Relaxed structures from a DFT study of an O vacancy in a stack of amorphous HfO2 between TaN(001) electrodes

They can include metastable forms and reference structures, such as a clean host or a free molecule. Learned potentials proposed many of the starting structures, and made any amorphous part.

A periodic cell (Hf57N65O113Ta65), relaxed in HSE06:
300
Lattice="11.2093 0 0 0 11.2093 0 0.0931 0.4669 27.5963" pbc="T T T"
Ta 7.053 1.597 0.037
Ta 8.606 4.009 0.025
Ta 4.713 3.139 0.142
N 10.997 4.511 0.061
Ta 6.354 5.617 0.085
N 8.43 6.269 0.079
Ta 10.544 6.934 0.094
N 5.796 8.044 0.148
Ta 8.234 8.527 0.06
Ta 1.003 9.324 0.1
Ta 9.786 10.896 0.093
N 0.723 0.261 0.204
Ta 3.016 0.724 0.155
N 9.312 1.933 0.222
Ta 0.355 2.368 0.244
Ta 1.99 4.821 0.19
Ta 3.572 7.513 0.234
Ta 5.393 10.405 0.198
N 7.607 10.63 0.192
N 3.288 9.769 0.264
Ta 2.315 2.929 2.139
N 8.902 4.196 2.103
Ta 3.975 5.484 2.086
Ta 1.592 7.223 2.072
N 7.97 8.312 2.074
Ta 5 1.159 2.177
Ta 6.732 3.679 2.187
N 6.189 5.84 2.183
Ta 10.128 8.895 2.181
N 2.739 0.814 2.254
Ta 9.156 2.122 2.317
N 0.178 2.336 2.347
N 4.521 3.326 2.304
Ta 8.381 6.226 2.263
N 10.602 6.717 2.268
N 1.192 9.264 2.332
N 5.527 10.177 2.284
N 9.676 11.156 2.267
Ta 0.624 0.109 2.417
N 7.146 1.468 2.417
N 1.855 5.095 2.435
N 3.711 7.686 2.428
Ta 5.88 7.995 2.441
Ta 7.651 10.465 2.397
Ta 10.971 4.549 2.468
Ta 3.349 9.893 2.453
N 4.197 5.347 4.317
Ta 7.968 8.511 4.282
Ta 2.895 0.572 4.389
N 4.958 1.173 4.392
Ta 0.182 2.596 4.435
N 6.743 3.804 4.377
Ta 8.966 4.154 4.377
Ta 6.263 6.017 4.372
Ta 10.525 6.613 4.438
N 1.525 7.217 4.404
N 9.277 1.896 4.505
N 2.386 2.892 4.483
N 10.141 8.785 4.517
Ta 1.026 9.452 4.534
Ta 5.362 10.23 4.466
Ta 9.896 10.968 4.462
N 0.757 0.475 4.569
Ta 4.631 3.274 4.645
Ta 2.079 5.121 4.614
N 8.403 6.324 4.574
Ta 3.787 7.484 4.574
N 3.215 9.619 4.644
N 7.6 10.658 4.639
Ta 7.079 1.581 4.674
N 11.129 4.649 4.727
N 5.83 8.149 4.698
N 8.022 8.421 6.332
N 2.958 0.825 6.553
N 0.156 2.333 6.612
Ta 6.732 3.606 6.647
N 8.782 4.266 6.593
Ta 4.018 5.58 6.615
N 6.274 5.815 6.621
N 0.981 9.178 6.629
Ta 0.83 0.21 6.741
Ta 5.08 1.269 6.661
Ta 9.208 2.1 6.68
N 1.876 4.869 6.685
N 10.653 6.718 6.655
Ta 1.647 7.05 6.689
N 3.709 7.799 6.729
N 5.382 10.254 6.69
N 9.764 11.064 6.661
N 7.246 1.328 6.804
N 4.444 3.429 6.752
Ta 3.114 9.907 6.779
Ta 2.285 2.779 6.893
Ta 8.419 6.428 6.945
Ta 5.958 8.045 6.85
Ta 10.027 8.855 6.945
Ta 10.923 4.502 6.964
Ta 7.62 10.393 7.003
Ta 2.803 0.751 8.795
N 9.275 1.964 8.842
Ta 0.223 2.521 8.84
Ta 4.713 3.235 8.805
N 6.805 3.824 8.832
Ta 2.003 5.196 8.788
N 4.151 5.475 8.831
Ta 6.277 6.01 8.849
N 1.626 7.246 8.828
Ta 1.015 9.288 8.782
Ta 9.801 11.047 8.834
N 0.657 0.316 8.933
N 4.957 1.048 8.862
Ta 7.015 1.72 8.867
Ta 9.039 4.126 8.906
Ta 10.56 6.832 8.884
Ta 3.971 7.656 8.858
Ta 5.477 10.031 8.887
N 3.221 9.756 8.971
N 2.464 2.965 9.1
N 11.155 4.729 9.206
N 8.466 6.263 9.201
Ta 8.021 8.47 9.196
N 7.592 10.709 9.156
N 10.119 8.936 9.279
N 5.974 8.041 9.68
O 1.133 9.291 10.825
O 3.039 0.779 10.933
O 6.844 1.445 10.859
O 2.023 5.17 10.893
O 0.299 2.545 10.96
O 9.167 4.166 10.951
O 6.439 5.768 10.965
O 10.489 6.842 11.042
O 3.703 7.714 10.959
O 5.062 10.196 10.986
O 9.739 11.21 11.006
O 4.633 3.103 11.065
Hf 2.429 2.985 11.332
Hf 7.778 10.819 11.29
Hf 8.433 6.006 11.448
Hf 3.023 9.76 11.418
Hf 10.491 8.988 11.542
Hf 11.164 4.671 11.607
Hf 5.014 1.042 11.749
Hf 5.769 7.619 11.729
Hf 2.812 6.384 12.431
Hf 10.844 1.316 12.531
O 4.749 6.119 12.754
O 7.543 7.314 12.832
O 11.247 10.528 12.801
O 6.432 11.202 12.788
Hf 5.35 4.158 12.879
O 2.483 8.342 12.93
O 1.767 1.845 13.023
O 3.188 4.255 13.004
O 9.667 5.459 13.085
O 7.312 4.229 13.172
O 3.379 10.72 13.213
O 8.939 1.677 13.261
O 1.003 5.728 13.25
O 8.632 10.012 13.292
O 10.828 3.317 13.414
O 4.962 2.171 13.479
O 10.574 8.165 13.491
O 5.347 8.585 13.572
Hf 1.563 3.744 14.063
Hf 8.941 3.704 14.14
Hf 7.581 0.477 14.322
Hf 7.271 8.397 14.504
Hf 3.566 8.916 14.539
O 0.152 0.889 14.63
Hf 10.831 6.468 14.581
Hf 10.389 9.953 14.564
Hf 2.344 0.637 14.698
O 3.113 6.97 15.01
O 5.276 4.278 15.052
O 1.8 9.892 15.201
O 2.802 2.636 15.309
O 6.578 10.133 15.339
O 6.964 2.025 15.369
O 4.185 0.353 15.591
O 9.435 5.297 15.572
Hf 4.832 2.356 15.713
O 0.872 4.978 15.691
O 6.712 7.001 15.729
O 9.008 8.695 15.695
O 9.049 11.347 15.658
O 0.596 7.561 16.011
O 9.394 2.775 16.053
Hf 10.831 1.258 16.53
Hf 5.985 5.433 16.546
Hf 2.238 6.207 16.631
O 10.901 10.314 16.574
O 1.643 0.932 16.913
Hf 5.46 10.531 17.025
Hf 1.252 9.189 17.116
O 4.131 5.654 17.212
O 5.725 1.367 17.319
O 7.026 3.847 17.3
Hf 10.105 4.489 17.327
Hf 7.773 1.803 17.374
O 0.31 3.034 17.443
Hf 9.05 9.764 17.475
O 7.39 10.888 17.765
O 4.054 2.987 17.871
O 2.267 7.612 18.026
O 9.59 0.689 18.074
Hf 2.053 2.457 18.241
O 5.577 8.815 18.24
O 8.779 5.567 18.473
O 11.213 5.894 18.503
O 10.718 8.709 18.503
O 9.166 3.098 18.644
O 2.248 4.678 18.626
O 6.164 5.78 18.742
O 8.179 8.281 18.653
O 4.316 11.002 18.717
Hf 3.662 8.944 18.906
O 1.844 9.964 18.972
Hf 4.91 1.587 19.3
O 6.882 2.253 19.341
Hf 4.209 5.073 19.262
Hf 7.467 4.259 19.363
Hf 9.688 7.148 19.418
O 0.765 1.597 19.63
O 4.187 7.099 19.64
Hf 6.42 7.698 19.733
Hf 9.973 1.558 19.919
O 3.088 2.18 20.104
Hf 1.242 5.64 20.16
O 10.386 10.792 20.393
O 5.417 3.951 20.619
Hf 0.771 9.627 20.569
O 8.36 0.71 20.784
O 7.984 6.678 20.787
O 1.644 7.64 20.882
O 0.72 3.921 21.007
O 4.173 9.216 20.989
O 7.048 9.27 21.013
O 5.499 0.831 21.1
O 8.387 3.548 21.072
O 3.162 5.352 21.069
O 10.589 5.998 21.06
O 10.214 8.521 21.122
Hf 1.56 1.981 21.545
O 5.6 6.872 21.537
Hf 8.84 10.159 21.68
Hf 7.122 1.878 21.811
O 10.637 2.038 21.848
O 1.673 10.97 21.808
Hf 3.542 7.399 21.856
Hf 10.069 4.176 22.058
Hf 5.566 10.232 22.145
Hf 4.571 4.259 22.571
Hf 7.21 6.898 22.716
O 2.884 3.071 22.813
Hf 10.427 7.303 22.778
O 7.149 11.277 22.898
O 9.125 5.769 23.162
O 8.692 8.453 23.189
O 9.821 11.053 23.218
O 5.832 2.601 23.283
O 2.614 8.667 23.338
O 8.681 2.708 23.422
O 6.469 5.066 23.359
O 3.89 6.027 23.398
O 5.92 8.547 23.468
O 4.234 11.114 23.454
O 1.201 1.35 23.688
O 11.153 3.767 23.671
O 0.752 6.364 23.658
Hf 2.323 10.706 23.841
O 11.19 8.864 23.905
Hf 10.373 1.69 24.058
Hf 7.393 3.769 24.717
Hf 2.279 2.919 24.838
Hf 9.567 9.753 24.844
Hf 5.266 1.199 24.904
O 4.22 3.783 24.9
Hf 1.492 7.876 25.036
Hf 11.086 5.039 25.295
O 3.09 1.169 25.378
Hf 4.188 5.786 25.423
O 7.128 1.893 25.504
Hf 5.838 8.601 25.5
O 9.867 0.48 25.63
O 9.118 4.448 25.595
O 2.02 5.205 25.603
O 6.112 6.558 25.586
O 3.721 7.836 25.632
O 1.652 9.876 25.583
O 10.777 6.993 25.701
O 7.842 8.996 25.652
O 5.525 10.578 25.718
O 0.398 2.869 25.771
N 6.666 4.141 26.702
N 10.344 9.381 26.754
N 5.045 1.649 26.919
N 2.615 3.242 27.426
N 1.61 7.529 27.383
N 4.236 5.775 27.525

A periodic cell (Hf57N65O113Ta65, net moment 1 μB), relaxed in HSE06:
300
Lattice="11.2093 0 0 0 11.2093 0 0.0931 0.4669 27.5963" pbc="T T T"
Ta 7.057 1.601 0.045
Ta 8.612 4.005 0.026
N 10.994 4.512 0.05
Ta 6.365 5.613 0.088
N 8.434 6.268 0.068
Ta 10.537 6.936 0.091
N 5.796 8.043 0.144
Ta 8.237 8.527 0.063
Ta 1.01 9.317 0.108
Ta 9.79 10.894 0.102
N 0.726 0.256 0.206
Ta 3.01 0.719 0.164
N 9.315 1.931 0.224
Ta 0.362 2.362 0.242
Ta 4.717 3.135 0.153
Ta 1.988 4.804 0.181
Ta 3.562 7.516 0.227
Ta 5.394 10.409 0.199
N 7.609 10.633 0.191
N 3.292 9.765 0.258
Ta 2.325 2.926 2.13
N 8.905 4.197 2.105
Ta 3.973 5.483 2.081
Ta 1.594 7.219 2.056
N 7.962 8.311 2.069
Ta 4.999 1.15 2.189
Ta 6.738 3.677 2.186
N 6.192 5.84 2.185
Ta 10.126 8.894 2.195
N 2.735 0.809 2.258
Ta 9.162 2.12 2.324
N 0.188 2.337 2.344
N 4.527 3.323 2.304
Ta 8.389 6.23 2.254
N 10.608 6.717 2.261
N 1.194 9.259 2.337
N 5.539 10.174 2.277
N 9.676 11.166 2.262
Ta 0.619 0.105 2.416
N 7.148 1.463 2.415
N 1.854 5.089 2.42
N 3.71 7.682 2.422
Ta 5.877 7.997 2.443
Ta 7.665 10.46 2.392
Ta 10.972 4.548 2.466
Ta 3.356 9.887 2.451
N 4.193 5.339 4.309
Ta 7.971 8.496 4.281
Ta 2.893 0.563 4.388
N 4.955 1.156 4.413
Ta 0.18 2.59 4.435
N 6.753 3.807 4.37
Ta 8.969 4.145 4.38
Ta 6.26 6.011 4.374
Ta 10.532 6.612 4.434
N 1.528 7.209 4.394
N 9.275 1.883 4.506
N 2.387 2.885 4.473
N 10.144 8.775 4.533
Ta 1.029 9.447 4.533
Ta 5.365 10.212 4.456
Ta 9.895 10.957 4.456
N 0.753 0.469 4.568
Ta 4.645 3.269 4.632
Ta 2.073 5.108 4.599
N 8.406 6.313 4.569
Ta 3.788 7.479 4.574
N 3.219 9.612 4.643
N 7.6 10.649 4.631
Ta 7.076 1.584 4.671
N 11.127 4.643 4.723
N 5.835 8.14 4.7
N 8.024 8.414 6.332
N 2.955 0.824 6.553
N 0.163 2.321 6.611
Ta 6.731 3.605 6.631
N 8.779 4.263 6.594
Ta 4.015 5.576 6.6
N 6.274 5.808 6.614
N 0.987 9.165 6.625
Ta 0.836 0.196 6.738
Ta 5.077 1.265 6.687
Ta 9.222 2.098 6.675
N 4.439 3.427 6.729
N 1.876 4.862 6.669
N 10.654 6.707 6.651
Ta 1.653 7.041 6.683
N 3.713 7.795 6.726
N 5.385 10.25 6.682
N 9.765 11.053 6.663
N 7.253 1.317 6.787
Ta 3.125 9.902 6.777
Ta 2.284 2.776 6.886
Ta 8.417 6.425 6.948
Ta 5.96 8.038 6.852
Ta 10.03 8.841 6.949
Ta 10.919 4.496 6.957
Ta 7.62 10.383 6.999
Ta 2.81 0.737 8.793
Ta 7.034 1.716 8.845
N 9.288 1.953 8.835
Ta 0.233 2.51 8.831
Ta 4.722 3.222 8.782
N 6.81 3.817 8.819
Ta 2.009 5.179 8.77
N 4.151 5.468 8.816
Ta 6.281 5.994 8.837
N 1.633 7.235 8.823
Ta 3.972 7.647 8.848
Ta 1.022 9.283 8.775
Ta 9.827 11.035 8.831
N 0.675 0.31 8.937
N 4.973 1.031 8.906
Ta 9.047 4.115 8.901
Ta 10.575 6.818 8.876
Ta 5.485 10.026 8.879
N 3.227 9.746 8.971
N 2.475 2.949 9.095
N 7.61 10.707 9.143
N 11.162 4.712 9.205
N 8.475 6.25 9.197
Ta 8.029 8.457 9.215
N 10.128 8.92 9.285
N 5.973 8.029 9.662
O 6.899 1.466 10.847
O 1.149 9.29 10.822
O 2.03 5.142 10.876
O 3.049 0.77 10.952
O 0.309 2.52 10.958
O 4.647 3.119 11.044
O 9.173 4.158 10.95
O 6.439 5.745 10.969
O 10.514 6.824 11.047
O 3.71 7.71 10.954
O 5.057 10.191 10.986
O 9.757 11.195 11.013
Hf 2.438 2.958 11.325
Hf 7.793 10.815 11.268
Hf 8.435 6.002 11.437
Hf 3.034 9.762 11.411
Hf 10.516 8.95 11.515
Hf 11.171 4.65 11.587
Hf 5.059 1.071 11.667
Hf 5.784 7.619 11.701
Hf 2.821 6.348 12.385
Hf 10.869 1.3 12.528
O 4.753 6.124 12.749
Hf 5.37 4.17 12.837
O 7.54 7.293 12.848
O 11.23 10.493 12.815
O 6.421 11.213 12.751
O 2.458 8.299 12.914
O 1.768 1.818 13.04
O 3.204 4.239 12.984
O 9.675 5.443 13.082
O 7.326 4.221 13.166
O 1.013 5.712 13.234
O 8.954 1.664 13.268
O 8.569 10.027 13.307
O 3.294 10.65 13.271
O 5.005 2.176 13.447
O 10.837 3.298 13.416
O 10.541 8.163 13.519
O 5.343 8.6 13.544
Hf 1.577 3.728 14.044
Hf 8.949 3.699 14.131
Hf 7.529 0.53 14.293
Hf 7.226 8.407 14.484
Hf 3.542 8.857 14.491
Hf 10.259 9.978 14.523
O 0.155 0.836 14.64
Hf 10.834 6.445 14.551
Hf 2.356 0.609 14.759
O 5.282 4.306 15.036
O 3.102 6.914 14.99
O 2.815 2.626 15.293
O 6.583 10.177 15.331
O 6.976 2.086 15.367
O 2.015 9.85 15.479
O 4.218 0.399 15.604
O 9.439 5.299 15.572
Hf 4.84 2.387 15.694
O 0.885 4.957 15.683
O 6.668 7.038 15.746
O 8.945 8.716 15.699
O 8.976 11.399 15.681
O 9.412 2.795 16.062
O 0.549 7.495 16.068
Hf 10.823 1.272 16.525
Hf 5.982 5.441 16.537
O 10.858 10.316 16.506
Hf 2.256 6.193 16.611
O 1.627 0.971 16.926
Hf 5.501 10.566 17.007
O 4.133 5.628 17.217
Hf 1.05 9.101 17.214
O 5.738 1.401 17.316
O 7.03 3.865 17.309
Hf 10.114 4.506 17.329
Hf 7.786 1.827 17.362
O 0.298 3.05 17.48
Hf 8.997 9.778 17.453
O 2.538 7.816 17.752
O 7.37 10.912 17.805
O 4.037 2.996 17.877
O 9.606 0.678 18.075
O 5.525 8.865 18.248
Hf 2.046 2.473 18.261
O 10.621 8.694 18.443
O 8.789 5.565 18.488
O 11.23 5.953 18.528
O 9.158 3.098 18.646
O 2.242 4.731 18.638
O 6.158 5.805 18.748
O 8.141 8.286 18.654
O 4.236 11.037 18.651
Hf 3.659 9.033 19.018
O 1.77 9.914 19.013
Hf 4.902 1.613 19.295
Hf 4.204 5.104 19.279
O 6.873 2.264 19.352
Hf 7.45 4.266 19.369
Hf 9.65 7.142 19.445
O 0.783 1.584 19.647
O 4.148 7.132 19.648
Hf 6.409 7.716 19.729
Hf 9.992 1.554 19.918
O 3.092 2.206 20.12
Hf 1.225 5.63 20.204
O 10.41 10.783 20.408
O 5.41 3.962 20.61
Hf 0.794 9.649 20.698
O 8.373 0.713 20.772
O 7.967 6.69 20.786
O 1.659 7.646 20.845
O 0.696 3.912 21.013
O 4.148 9.245 21.014
O 7.038 9.28 21.008
O 5.499 0.812 21.071
O 8.365 3.561 21.073
O 3.151 5.358 21.087
O 10.566 5.997 21.079
O 10.231 8.519 21.136
O 5.587 6.899 21.53
Hf 1.557 2.001 21.571
Hf 8.838 10.167 21.69
Hf 7.115 1.883 21.785
O 1.71 11.012 21.841
O 10.631 2.036 21.852
Hf 3.535 7.392 21.886
Hf 10.037 4.17 22.081
Hf 5.581 10.234 22.179
Hf 4.566 4.251 22.594
Hf 7.189 6.907 22.732
O 2.868 3.081 22.826
Hf 10.409 7.299 22.805
O 7.163 11.281 22.882
O 9.095 5.772 23.171
O 8.677 8.461 23.185
O 9.823 11.058 23.217
O 5.835 2.593 23.261
O 6.461 5.069 23.348
O 2.606 8.691 23.323
O 8.685 2.725 23.413
O 3.893 6.031 23.404
O 5.911 8.55 23.473
O 4.252 11.133 23.456
O 0.765 6.382 23.642
O 1.195 1.362 23.705
O 11.146 3.778 23.675
O 11.183 8.878 23.895
Hf 2.344 10.75 23.887
Hf 10.368 1.701 24.074
Hf 7.392 3.781 24.722
Hf 5.278 1.21 24.916
Hf 2.279 2.931 24.865
O 4.237 3.785 24.867
Hf 9.564 9.763 24.857
Hf 1.487 7.893 25.039
Hf 11.087 5.038 25.315
O 3.091 1.161 25.372
Hf 4.189 5.784 25.442
O 7.137 1.902 25.495
Hf 5.838 8.599 25.528
O 9.858 0.485 25.631
O 9.119 4.444 25.592
O 2.021 5.168 25.584
O 6.117 6.554 25.572
O 3.716 7.833 25.618
O 1.655 9.888 25.586
O 10.772 6.997 25.682
O 7.842 8.998 25.65
O 5.53 10.583 25.709
O 0.385 2.858 25.769
N 6.666 4.139 26.704
N 10.352 9.384 26.753
N 5.045 1.653 26.923
N 2.624 3.233 27.403
N 1.609 7.52 27.361
N 4.242 5.78 27.532
